Relaxed structures from a DFT study of H at the Σ5 (310)[001] symmetric tilt grain boundary in fcc Cu

They can include metastable forms and reference structures, such as a clean host or a free molecule. Learned potentials proposed many of the starting structures, and made any amorphous part.

A periodic cell (Cu160H), relaxed in r2SCAN with the first 24 atoms held:
161
Lattice="7.1513 5.6536 0 -7.1513 5.6536 0 0 0 23.2678" pbc="T T T"
Cu 0.894 0.896 0
Cu -4.469 4.713 0
Cu -0.894 4.713 0
Cu 2.682 4.714 0
Cu -2.682 6.549 0
Cu 0.894 6.549 0
Cu 4.47 6.549 0
Cu -0.894 10.367 0
Cu -2.681 3.13 1.147
Cu 0.894 3.131 1.147
Cu -2.682 8.784 1.147
Cu 0.894 8.784 1.147
Cu -0.894 1.404 1.563
Cu -4.469 7.059 1.563
Cu -0.894 7.058 1.563
Cu 2.682 7.058 1.563
Cu -0.894 1.404 21.704
Cu -4.469 7.059 21.704
Cu -0.894 7.058 21.704
Cu 2.682 7.058 21.704
Cu -2.681 3.13 22.12
Cu 0.894 3.131 22.12
Cu -2.682 8.784 22.12
Cu 0.894 8.784 22.12
Cu -6.257 5.357 2.097
Cu -2.682 5.357 2.097
Cu 0.895 5.357 2.096
Cu 4.471 5.357 2.097
Cu -4.469 3.697 2.703
Cu -0.893 3.697 2.704
Cu 2.682 3.697 2.703
Cu -0.893 9.351 2.702
Cu 0.895 1.956 3.288
Cu -2.681 7.61 3.287
Cu 0.894 7.61 3.287
Cu 4.471 7.61 3.288
Cu -4.469 5.934 3.826
Cu -0.893 5.934 3.824
Cu 2.684 5.934 3.823
Cu 6.261 5.934 3.825
Cu -2.681 4.243 4.385
Cu 0.895 4.244 4.388
Cu 4.472 4.243 4.386
Cu 0.895 9.895 4.387
Cu -0.89 2.545 4.968
Cu 2.683 2.545 4.968
Cu -0.891 8.199 4.966
Cu 2.684 8.199 4.967
Cu 0.895 0.843 5.535
Cu -2.681 6.498 5.531
Cu 0.897 6.5 5.528
Cu 4.473 6.497 5.531
Cu -4.468 4.809 6.087
Cu -0.891 4.812 6.085
Cu 2.686 4.812 6.085
Cu -0.889 10.462 6.087
Cu -2.677 3.112 6.65
Cu 0.897 3.112 6.655
Cu -2.681 8.766 6.651
Cu 0.896 8.765 6.658
Cu -0.887 1.41 7.232
Cu -4.469 7.065 7.232
Cu -0.889 7.071 7.226
Cu 2.686 7.07 7.227
Cu -6.253 5.371 7.8
Cu -2.682 5.374 7.791
Cu 0.898 5.384 7.787
Cu 4.479 5.375 7.791
Cu -4.461 3.698 8.338
Cu -0.893 3.698 8.333
Cu 2.691 3.699 8.334
Cu -0.893 9.352 8.339
Cu 0.898 1.949 8.924
Cu -2.68 7.616 8.909
Cu 0.899 7.613 8.929
Cu 4.478 7.617 8.909
Cu -4.464 5.945 9.523
Cu 6.26 5.946 9.524
Cu -0.908 5.961 9.502
Cu 2.705 5.962 9.505
Cu 0.9 4.228 10.002
Cu -2.666 4.258 10.07
Cu 4.465 4.255 10.07
Cu 0.899 9.902 10.069
Cu -0.902 2.513 10.484
Cu 2.7 2.511 10.483
Cu -0.904 8.184 10.483
Cu 2.704 8.188 10.484
Cu 0.897 0.952 11.63
Cu -4.461 4.772 11.632
Cu -0.878 4.778 11.631
Cu 2.68 4.775 11.632
H 0.901 4.932 11.63
Cu -2.667 6.596 11.632
Cu 4.466 6.595 11.632
Cu 0.901 6.746 11.636
Cu -0.891 10.423 11.632
Cu -0.901 2.515 12.784
Cu 2.701 2.513 12.783
Cu -0.904 8.187 12.784
Cu 2.706 8.188 12.785
Cu -2.665 4.258 13.193
Cu 4.466 4.257 13.195
Cu 0.9 9.902 13.195
Cu 0.9 4.232 13.264
Cu -4.463 5.945 13.742
Cu 6.26 5.946 13.74
Cu -0.907 5.962 13.762
Cu 2.706 5.962 13.762
Cu 0.9 1.951 14.341
Cu 0.901 7.615 14.336
Cu -2.679 7.617 14.356
Cu 4.48 7.618 14.358
Cu -4.461 3.7 14.928
Cu -0.893 3.7 14.933
Cu 2.691 3.7 14.933
Cu -0.892 9.353 14.929
Cu -6.252 5.372 15.465
Cu -2.681 5.375 15.474
Cu 0.899 5.385 15.479
Cu 4.48 5.375 15.474
Cu -0.886 1.411 16.034
Cu -4.468 7.065 16.033
Cu -0.889 7.071 16.038
Cu 2.686 7.071 16.04
Cu -2.676 3.113 16.615
Cu 0.898 3.114 16.611
Cu -2.679 8.767 16.615
Cu 0.898 8.766 16.608
Cu -4.468 4.81 17.181
Cu -0.892 4.813 17.182
Cu 2.685 4.813 17.182
Cu -0.889 10.464 17.18
Cu 0.897 0.845 17.731
Cu -2.679 6.499 17.734
Cu 0.897 6.5 17.737
Cu 4.474 6.499 17.734
Cu -0.891 2.546 18.299
Cu 2.683 2.545 18.298
Cu -0.891 8.199 18.3
Cu 2.684 8.199 18.301
Cu -2.681 4.244 18.881
Cu 0.896 4.244 18.879
Cu 4.472 4.243 18.881
Cu 0.896 9.896 18.88
Cu -4.47 5.935 19.442
Cu -0.893 5.934 19.444
Cu 2.684 5.935 19.444
Cu 6.26 5.935 19.441
Cu 0.895 1.957 19.978
Cu -2.681 7.611 19.978
Cu 0.896 7.612 19.979
Cu 4.471 7.611 19.979
Cu -4.469 3.698 20.566
Cu -0.893 3.697 20.564
Cu 2.681 3.697 20.564
Cu -0.894 9.352 20.566
Cu -6.256 5.358 21.169
Cu -2.682 5.358 21.169
Cu 0.895 5.359 21.169
Cu 4.471 5.358 21.169

A periodic cell (Cu160H), relaxed in r2SCAN with the first 24 atoms held:
161
Lattice="7.1513 5.6536 0 -7.1513 5.6536 0 0 0 23.2678" pbc="T T T"
Cu 0.894 0.896 0
Cu -4.469 4.713 0
Cu -0.894 4.713 0
Cu 2.682 4.714 0
Cu -2.682 6.549 0
Cu 0.894 6.549 0
Cu 4.47 6.549 0
Cu -0.894 10.367 0
Cu -2.681 3.13 1.147
Cu 0.894 3.131 1.147
Cu -2.682 8.784 1.147
Cu 0.894 8.784 1.147
Cu -0.894 1.404 1.563
Cu -4.469 7.059 1.563
Cu -0.894 7.058 1.563
Cu 2.682 7.058 1.563
Cu -0.894 1.404 21.704
Cu -4.469 7.059 21.704
Cu -0.894 7.058 21.704
Cu 2.682 7.058 21.704
Cu -2.681 3.13 22.12
Cu 0.894 3.131 22.12
Cu -2.682 8.784 22.12
Cu 0.894 8.784 22.12
Cu -6.256 5.356 2.098
Cu -2.682 5.356 2.097
Cu 0.894 5.356 2.098
Cu 4.471 5.356 2.098
Cu -4.469 3.695 2.704
Cu -0.893 3.695 2.703
Cu 2.683 3.694 2.703
Cu -0.892 9.348 2.704
Cu 0.894 1.953 3.288
Cu -2.681 7.606 3.287
Cu 0.894 7.606 3.288
Cu 4.47 7.607 3.287
Cu -4.469 5.93 3.826
Cu -0.893 5.931 3.825
Cu 2.683 5.93 3.825
Cu 6.259 5.93 3.826
Cu -2.681 4.237 4.385
Cu 0.896 4.237 4.386
Cu 4.471 4.237 4.385
Cu 0.895 9.892 4.388
Cu -0.892 2.538 4.967
Cu 2.685 2.538 4.967
Cu -0.891 8.191 4.967
Cu 2.683 8.191 4.967
Cu 0.896 0.838 5.534
Cu -2.68 6.492 5.533
Cu 0.895 6.491 5.535
Cu 4.472 6.491 5.532
Cu -4.466 4.802 6.087
Cu -0.89 4.804 6.083
Cu 2.685 4.803 6.083
Cu -0.891 10.455 6.087
Cu -2.677 8.755 6.65
Cu -2.681 3.101 6.65
Cu 0.896 3.104 6.653
Cu 0.897 8.756 6.654
Cu -0.893 1.403 7.233
Cu -4.464 7.057 7.233
Cu -0.889 7.057 7.236
Cu 2.685 7.056 7.235
Cu -6.254 5.361 7.798
Cu -2.673 5.363 7.791
Cu 0.898 5.363 7.798
Cu 4.468 5.363 7.79
Cu -4.463 3.683 8.335
Cu -0.896 3.692 8.328
Cu 2.693 3.691 8.329
Cu -0.892 9.336 8.335
Cu 0.897 1.939 8.897
Cu -2.677 7.602 8.922
Cu 0.899 7.605 8.923
Cu 4.473 7.602 8.921
Cu -4.435 5.92 9.507
Cu -0.89 5.942 9.526
Cu 2.688 5.942 9.525
Cu 6.231 5.919 9.507
Cu -2.665 4.23 10.069
Cu 4.462 4.228 10.069
Cu 0.898 4.266 10.068
Cu 0.898 9.903 10.063
Cu -0.898 2.506 10.49
Cu 2.692 2.506 10.49
Cu -0.888 8.171 10.485
Cu 2.686 8.171 10.486
H 0.895 2.355 10.626
Cu -4.461 4.765 11.624
Cu -0.9 4.784 11.641
Cu 2.698 4.785 11.641
Cu -2.69 6.614 11.629
Cu 0.898 6.602 11.636
Cu 4.485 6.615 11.635
Cu -0.895 10.418 11.625
Cu 0.896 0.926 11.752
Cu -0.915 2.56 12.802
Cu 2.715 2.559 12.801
Cu -0.891 8.188 12.782
Cu 2.687 8.19 12.782
Cu -2.684 4.271 13.207
Cu 0.899 4.281 13.211
Cu 4.482 4.272 13.209
Cu 0.899 9.922 13.191
Cu -4.466 5.972 13.727
Cu -0.893 5.965 13.743
Cu 2.689 5.967 13.743
Cu 6.261 5.972 13.728
Cu 0.899 1.982 14.339
Cu 0.899 7.629 14.34
Cu -2.669 7.627 14.354
Cu 4.466 7.627 14.354
Cu -4.47 3.714 14.927
Cu -0.891 3.717 14.938
Cu 2.686 3.717 14.938
Cu -0.886 9.367 14.927
Cu -6.254 5.391 15.463
Cu -2.684 5.39 15.468
Cu 0.898 5.393 15.472
Cu 4.479 5.39 15.468
Cu -0.889 1.426 16.029
Cu -4.467 7.08 16.029
Cu -0.887 7.078 16.034
Cu 2.683 7.079 16.034
Cu -2.681 3.124 16.612
Cu 0.897 3.124 16.611
Cu -2.677 8.778 16.612
Cu 0.897 8.778 16.61
Cu -4.469 4.822 17.177
Cu -0.893 4.823 17.179
Cu 2.685 4.824 17.18
Cu -0.89 10.476 17.177
Cu 0.897 0.855 17.729
Cu -2.68 6.507 17.731
Cu 0.897 6.507 17.734
Cu 4.473 6.508 17.731
Cu -0.893 2.552 18.297
Cu 2.684 2.553 18.297
Cu -0.891 8.207 18.298
Cu 2.682 8.207 18.298
Cu -2.681 4.25 18.879
Cu 0.895 4.25 18.878
Cu 4.472 4.251 18.879
Cu 0.895 9.904 18.879
Cu -4.469 5.94 19.44
Cu -0.893 5.94 19.442
Cu 2.684 5.94 19.442
Cu 6.26 5.94 19.44
Cu 0.895 1.962 19.977
Cu -2.68 7.615 19.977
Cu 0.895 7.615 19.978
Cu 4.471 7.615 19.978
Cu -4.47 3.7 20.565
Cu -0.894 3.7 20.564
Cu 2.682 3.7 20.564
Cu -0.894 9.354 20.565
Cu -6.256 5.36 21.169
Cu -2.681 5.36 21.169
Cu 0.895 5.36 21.168
Cu 4.472 5.359 21.168

A periodic cell (Cu160H), relaxed in r2SCAN with the first 24 atoms held:
161
Lattice="7.1513 5.6536 0 -7.1513 5.6536 0 0 0 23.2678" pbc="T T T"
Cu 0.894 0.896 0
Cu -4.469 4.713 0
Cu -0.894 4.713 0
Cu 2.682 4.714 0
Cu -2.682 6.549 0
Cu 0.894 6.549 0
Cu 4.47 6.549 0
Cu -0.894 10.367 0
Cu -2.681 3.13 1.147
Cu 0.894 3.131 1.147
Cu -2.682 8.784 1.147
Cu 0.894 8.784 1.147
Cu -0.894 1.404 1.563
Cu -4.469 7.059 1.563
Cu -0.894 7.058 1.563
Cu 2.682 7.058 1.563
Cu -0.894 1.404 21.704
Cu -4.469 7.059 21.704
Cu -0.894 7.058 21.704
Cu 2.682 7.058 21.704
Cu -2.681 3.13 22.12
Cu 0.894 3.131 22.12
Cu -2.682 8.784 22.12
Cu 0.894 8.784 22.12
Cu -6.258 5.357 2.096
Cu -2.681 5.357 2.097
Cu 0.895 5.357 2.098
Cu 4.469 5.357 2.097
Cu -4.469 3.697 2.703
Cu -0.892 3.697 2.703
Cu 2.682 3.697 2.704
Cu -0.894 9.351 2.703
Cu 0.894 1.956 3.287
Cu -2.681 7.61 3.288
Cu 0.895 7.61 3.289
Cu 4.47 7.61 3.288
Cu -4.469 5.934 3.825
Cu -0.892 5.934 3.826
Cu 2.682 5.933 3.827
Cu 6.257 5.934 3.825
Cu -2.68 4.242 4.385
Cu 0.895 4.242 4.388
Cu 4.469 4.243 4.388
Cu 0.895 9.897 4.383
Cu -0.89 2.543 4.968
Cu 2.683 2.543 4.969
Cu -0.892 8.197 4.967
Cu 2.684 8.198 4.968
Cu 0.893 0.845 5.532
Cu -2.681 6.497 5.531
Cu 0.896 6.498 5.536
Cu 4.47 6.498 5.535
Cu -4.464 4.811 6.086
Cu -0.89 4.809 6.089
Cu 2.682 4.809 6.091
Cu -0.892 10.465 6.085
Cu 0.896 8.77 6.646
Cu -2.677 3.112 6.651
Cu 0.895 3.109 6.657
Cu -2.681 8.764 6.653
Cu -0.892 1.413 7.237
Cu -4.468 7.065 7.234
Cu -0.893 7.064 7.229
Cu 2.685 7.066 7.233
Cu -6.254 5.38 7.79
Cu -2.675 5.375 7.794
Cu 0.896 5.37 7.802
Cu 4.473 5.372 7.793
Cu -4.465 3.698 8.33
Cu -0.889 3.697 8.339
Cu 2.684 3.691 8.338
Cu -0.888 9.352 8.331
Cu 0.894 1.961 8.929
Cu -2.678 7.611 8.916
Cu 0.891 7.614 8.894
Cu 4.468 7.611 8.918
Cu 2.691 5.938 9.514
Cu -4.459 5.953 9.517
Cu -0.89 5.952 9.53
Cu 6.255 5.953 9.527
Cu 0.896 9.937 10.042
Cu -2.684 4.252 10.057
Cu 0.897 4.252 10.079
Cu 4.478 4.251 10.059
Cu -0.903 2.523 10.485
Cu 2.691 2.519 10.485
Cu -0.902 8.185 10.478
Cu 2.696 8.181 10.471
Cu 0.885 0.955 11.632
Cu -4.458 4.805 11.633
Cu -0.908 4.751 11.632
Cu 2.702 4.753 11.631
Cu 0.859 6.526 11.631
Cu -2.657 6.614 11.633
Cu 4.493 6.587 11.634
H 1.484 8.096 11.628
Cu -0.887 10.416 11.632
Cu -0.9 2.524 12.783
Cu 2.691 2.52 12.782
Cu -0.901 8.185 12.789
Cu 2.691 8.186 12.799
Cu -2.683 4.251 13.209
Cu 0.897 4.251 13.185
Cu 4.478 4.25 13.204
Cu 0.896 9.938 13.223
Cu 2.688 5.939 13.749
Cu -4.46 5.953 13.75
Cu -0.891 5.951 13.736
Cu 6.254 5.953 13.739
Cu 0.896 1.962 14.338
Cu -2.677 7.611 14.35
Cu 4.468 7.612 14.345
Cu 0.89 7.617 14.375
Cu -4.467 3.699 14.938
Cu -0.889 3.697 14.928
Cu 2.684 3.692 14.928
Cu -0.889 9.353 14.934
Cu -6.254 5.381 15.477
Cu -2.674 5.375 15.472
Cu 0.896 5.37 15.463
Cu 4.474 5.373 15.471
Cu -0.892 1.413 16.029
Cu -4.468 7.065 16.033
Cu -0.894 7.064 16.037
Cu 2.684 7.066 16.032
Cu -2.676 3.111 16.615
Cu 0.897 3.111 16.61
Cu -2.68 8.765 16.613
Cu 0.895 8.77 16.622
Cu -4.466 4.812 17.182
Cu -0.891 4.81 17.178
Cu 2.682 4.81 17.176
Cu -0.894 10.465 17.182
Cu 0.895 0.845 17.735
Cu -2.68 6.498 17.734
Cu 0.896 6.497 17.729
Cu 4.471 6.498 17.73
Cu -0.891 2.543 18.298
Cu 2.683 2.544 18.298
Cu -0.894 8.197 18.3
Cu 2.684 8.197 18.298
Cu -2.68 4.243 18.881
Cu 0.896 4.243 18.879
Cu 4.469 4.243 18.879
Cu 0.895 9.898 18.883
Cu -4.469 5.934 19.443
Cu -0.892 5.934 19.441
Cu 2.683 5.934 19.44
Cu 6.257 5.934 19.442
Cu 0.895 1.957 19.98
Cu -2.681 7.61 19.979
Cu 0.895 7.61 19.977
Cu 4.471 7.61 19.978
Cu -4.469 3.696 20.564
Cu -0.894 3.697 20.564
Cu 2.681 3.696 20.563
Cu -0.895 9.35 20.564
Cu -6.257 5.358 21.171
Cu -2.68 5.358 21.169
Cu 0.895 5.358 21.169
Cu 4.47 5.357 21.169

A periodic cell (Cu160H), relaxed in r2SCAN with the first 24 atoms held:
161
Lattice="7.1513 5.6536 0 -7.1513 5.6536 0 0 0 23.2678" pbc="T T T"
Cu 0.894 0.896 0
Cu -4.469 4.713 0
Cu -0.894 4.713 0
Cu 2.682 4.714 0
Cu -2.682 6.549 0
Cu 0.894 6.549 0
Cu 4.47 6.549 0
Cu -0.894 10.367 0
Cu -2.681 3.13 1.147
Cu 0.894 3.131 1.147
Cu -2.682 8.784 1.147
Cu 0.894 8.784 1.147
Cu -0.894 1.404 1.563
Cu -4.469 7.059 1.563
Cu -0.894 7.058 1.563
Cu 2.682 7.058 1.563
Cu -0.894 1.404 21.704
Cu -4.469 7.059 21.704
Cu -0.894 7.058 21.704
Cu 2.682 7.058 21.704
Cu -2.681 3.13 22.12
Cu 0.894 3.131 22.12
Cu -2.682 8.784 22.12
Cu 0.894 8.784 22.12
Cu -6.257 5.358 2.097
Cu -2.681 5.357 2.097
Cu 0.894 5.358 2.097
Cu 4.47 5.357 2.097
Cu -4.469 3.697 2.703
Cu -0.893 3.698 2.703
Cu 2.682 3.698 2.703
Cu -0.893 9.351 2.702
Cu 0.894 1.957 3.287
Cu -2.681 7.61 3.287
Cu 0.895 7.61 3.288
Cu 4.47 7.61 3.288
Cu -4.467 5.935 3.825
Cu -0.893 5.934 3.825
Cu 2.683 5.935 3.824
Cu 6.258 5.934 3.824
Cu -2.68 4.244 4.387
Cu 0.895 4.244 4.386
Cu 4.471 4.243 4.386
Cu 0.896 9.897 4.386
Cu -0.892 2.546 4.966
Cu 2.684 2.545 4.965
Cu -0.89 8.199 4.965
Cu 2.686 8.199 4.968
Cu 0.896 0.845 5.531
Cu -2.679 6.5 5.534
Cu 0.897 6.499 5.533
Cu 4.471 6.498 5.532
Cu -4.466 4.813 6.087
Cu -0.892 4.812 6.088
Cu 2.686 4.812 6.085
Cu -0.89 10.465 6.084
Cu 0.896 3.113 6.65
Cu 0.898 8.766 6.65
Cu -2.679 3.113 6.654
Cu -2.679 8.765 6.651
Cu -0.893 1.412 7.229
Cu -4.466 7.069 7.231
Cu -0.889 7.069 7.232
Cu 2.689 7.065 7.233
Cu -6.251 5.377 7.795
Cu -2.678 5.379 7.796
Cu 0.896 5.377 7.793
Cu 4.474 5.374 7.797
Cu -4.465 3.699 8.332
Cu -0.891 3.698 8.334
Cu 2.686 3.704 8.327
Cu -0.888 9.356 8.323
Cu 0.891 1.962 8.908
Cu -2.678 7.621 8.919
Cu 0.908 7.613 8.912
Cu 4.475 7.614 8.918
Cu 6.262 5.949 9.519
Cu -4.47 5.956 9.526
Cu -0.883 5.956 9.524
Cu 2.691 5.95 9.526
Cu -2.678 4.246 10.056
Cu 4.478 4.25 10.067
Cu 0.895 4.257 10.054
Cu 0.901 9.911 10.055
Cu -0.887 2.514 10.48
Cu 2.662 2.543 10.469
Cu -0.864 8.199 10.463
Cu 2.689 8.18 10.479
Cu -2.713 6.577 11.39
Cu 0.912 0.951 11.625
Cu -0.89 4.738 11.625
Cu -4.468 4.755 11.634
Cu 2.685 4.758 11.63
Cu 0.917 6.588 11.584
Cu 4.466 6.602 11.631
Cu -0.882 10.431 11.629
Cu -0.884 2.513 12.779
Cu 2.673 2.523 12.773
Cu -0.861 8.215 12.778
Cu 2.664 8.171 12.777
H -2.016 6.984 12.927
Cu -2.686 4.212 13.197
Cu 0.895 4.249 13.197
Cu 4.47 4.289 13.203
Cu 0.897 9.903 13.202
Cu -4.488 5.939 13.747
Cu -0.871 5.935 13.748
Cu 6.27 5.949 13.741
Cu 2.665 5.952 13.737
Cu 0.903 1.957 14.346
Cu 4.467 7.596 14.334
Cu -2.691 7.64 14.382
Cu 0.903 7.622 14.369
Cu -4.463 3.694 14.93
Cu -0.894 3.694 14.923
Cu 2.683 3.699 14.927
Cu -0.886 9.365 14.944
Cu -6.252 5.374 15.477
Cu -2.683 5.364 15.474
Cu 0.894 5.373 15.468
Cu 4.469 5.373 15.472
Cu -0.892 1.41 16.026
Cu -4.465 7.066 16.035
Cu -0.889 7.067 16.046
Cu 2.687 7.061 16.035
Cu -2.678 3.103 16.61
Cu 0.893 3.108 16.611
Cu -2.68 8.769 16.621
Cu 0.899 8.765 16.621
Cu -4.467 4.807 17.183
Cu -0.894 4.807 17.177
Cu 2.678 4.808 17.18
Cu -0.892 10.467 17.187
Cu 0.898 0.844 17.733
Cu -2.68 6.497 17.733
Cu 0.897 6.495 17.735
Cu 4.473 6.493 17.734
Cu -0.894 2.541 18.297
Cu 2.681 2.544 18.302
Cu -0.893 8.199 18.305
Cu 2.685 8.195 18.299
Cu -2.68 4.241 18.878
Cu 0.893 4.241 18.88
Cu 4.469 4.242 18.883
Cu 0.895 9.896 18.884
Cu -4.469 5.933 19.442
Cu -0.894 5.933 19.44
Cu 2.683 5.933 19.442
Cu 6.26 5.934 19.445
Cu 0.894 1.956 19.98
Cu -2.681 7.609 19.979
Cu 0.895 7.609 19.98
Cu 4.471 7.609 19.979
Cu -4.468 3.696 20.564
Cu -0.894 3.695 20.563
Cu 2.681 3.696 20.565
Cu -0.894 9.351 20.567
Cu -6.255 5.358 21.17
Cu -2.68 5.357 21.169
Cu 0.893 5.358 21.168
Cu 4.471 5.358 21.17

A periodic cell (Cu159H), relaxed in r2SCAN with the first 24 atoms held:
160
Lattice="7.1513 5.6536 0 -7.1513 5.6536 0 0 0 23.2678" pbc="T T T"
Cu 0.894 0.896 0
Cu -4.469 4.713 0
Cu -0.894 4.713 0
Cu 2.682 4.714 0
Cu -2.682 6.549 0
Cu 0.894 6.549 0
Cu 4.47 6.549 0
Cu -0.894 10.367 0
Cu -2.681 3.13 1.147
Cu 0.894 3.131 1.147
Cu -2.682 8.784 1.147
Cu 0.894 8.784 1.147
Cu -0.894 1.404 1.563
Cu -4.469 7.059 1.563
Cu -0.894 7.058 1.563
Cu 2.682 7.058 1.563
Cu -0.894 1.404 21.704
Cu -4.469 7.059 21.704
Cu -0.894 7.058 21.704
Cu 2.682 7.058 21.704
Cu -2.681 3.13 22.12
Cu 0.894 3.131 22.12
Cu -2.682 8.784 22.12
Cu 0.894 8.784 22.12
Cu -6.26 5.36 2.112
Cu -2.684 5.36 2.106
Cu 0.897 5.361 2.106
Cu 4.472 5.36 2.108
Cu -4.472 3.7 2.717
Cu -0.893 3.702 2.711
Cu 2.685 3.702 2.716
Cu -0.893 9.354 2.718
Cu 0.896 1.966 3.3
Cu -2.681 7.619 3.3
Cu 0.896 7.619 3.299
Cu 4.468 7.619 3.302
Cu -4.47 5.945 3.84
Cu -0.892 5.944 3.838
Cu 2.686 5.946 3.842
Cu 6.257 5.945 3.845
Cu -2.684 4.256 4.402
Cu 0.898 4.257 4.403
Cu 4.473 4.255 4.415
Cu 0.895 9.906 4.421
Cu -0.892 2.565 4.982
Cu 2.687 2.561 4.993
Cu -0.889 8.209 4.992
Cu 2.678 8.213 4.999
Cu 0.896 0.866 5.558
Cu -2.678 6.514 5.554
Cu 0.895 6.514 5.557
Cu 4.466 6.523 5.566
Cu -4.466 4.834 6.12
Cu -0.888 4.835 6.108
Cu 2.684 4.836 6.118
Cu -0.888 10.482 6.12
Cu -2.681 3.149 6.677
Cu 0.898 3.147 6.68
Cu -2.671 8.779 6.69
Cu 0.885 8.773 6.712
Cu -0.886 1.453 7.246
Cu -4.465 7.09 7.264
Cu -0.886 7.088 7.28
Cu 2.666 7.094 7.285
Cu -6.259 5.391 7.825
Cu -2.661 5.422 7.84
Cu 0.89 5.421 7.847
Cu 4.479 5.388 7.824
Cu -4.475 3.726 8.367
Cu 2.692 3.728 8.365
Cu -0.884 3.759 8.373
Cu -0.894 9.353 8.412
Cu 0.896 1.983 8.936
Cu 4.485 7.646 8.911
Cu -2.656 7.66 8.968
Cu 0.85 7.665 9.052
Cu 6.253 5.968 9.51
Cu -4.455 5.978 9.552
Cu 2.71 5.967 9.551
Cu -0.905 6.088 9.671
Cu 4.513 4.242 10.11
Cu -2.661 4.299 10.069
Cu 0.892 4.261 10.081
Cu 0.879 9.945 10.098
Cu -0.901 2.524 10.488
Cu 2.697 2.54 10.488
Cu 2.745 8.202 10.488
H -0.097 7.368 10.604
Cu 0.931 0.969 11.615
Cu -4.479 4.73 11.633
Cu 2.702 4.735 11.628
Cu 0.978 6.542 11.65
Cu 4.44 6.616 11.64
Cu -0.884 10.533 11.626
Cu -0.9 4.72 11.652
Cu -2.782 6.531 11.682
Cu -0.881 8.145 12.357
Cu -0.89 2.503 12.785
Cu 2.676 2.519 12.778
Cu 2.693 8.178 12.783
Cu 4.51 4.215 13.136
Cu -2.683 4.248 13.205
Cu 0.901 4.251 13.191
Cu 0.871 9.886 13.152
Cu -4.485 5.942 13.727
Cu 2.695 5.944 13.711
Cu -0.892 5.98 13.686
Cu 6.257 5.947 13.759
Cu -2.626 7.606 14.234
Cu 0.852 7.609 14.248
Cu 0.896 1.964 14.341
Cu 4.475 7.614 14.343
Cu -0.889 9.3 14.814
Cu -4.483 3.697 14.911
Cu -0.89 3.712 14.914
Cu 2.701 3.696 14.903
Cu -6.266 5.364 15.442
Cu -2.678 5.385 15.445
Cu 0.897 5.383 15.44
Cu 4.477 5.361 15.433
Cu -0.892 1.419 16.024
Cu -4.452 7.069 15.993
Cu -0.891 7.057 16.003
Cu 2.67 7.066 15.994
Cu -2.686 3.118 16.593
Cu 0.903 3.118 16.592
Cu -2.664 8.75 16.561
Cu 0.881 8.752 16.566
Cu -0.896 10.449 17.13
Cu -4.476 4.811 17.156
Cu -0.892 4.812 17.164
Cu 2.691 4.809 17.152
Cu 0.899 0.845 17.706
Cu -2.681 6.495 17.716
Cu 0.897 6.494 17.714
Cu 4.469 6.498 17.706
Cu -0.893 2.547 18.284
Cu 2.69 2.542 18.274
Cu -0.893 8.19 18.28
Cu 2.676 8.195 18.275
Cu -2.686 4.242 18.865
Cu 0.9 4.241 18.864
Cu 4.475 4.237 18.851
Cu 0.889 9.892 18.852
Cu -4.473 5.932 19.429
Cu -0.893 5.931 19.432
Cu 2.686 5.931 19.426
Cu 6.258 5.931 19.415
Cu 0.895 1.956 19.967
Cu -2.681 7.609 19.969
Cu 0.895 7.609 19.969
Cu 4.469 7.61 19.966
Cu -4.473 3.693 20.552
Cu -0.894 3.694 20.554
Cu 2.685 3.693 20.551
Cu -0.894 9.347 20.552
Cu -6.26 5.357 21.157
Cu -2.683 5.357 21.161
Cu 0.897 5.357 21.161
Cu 4.473 5.357 21.156
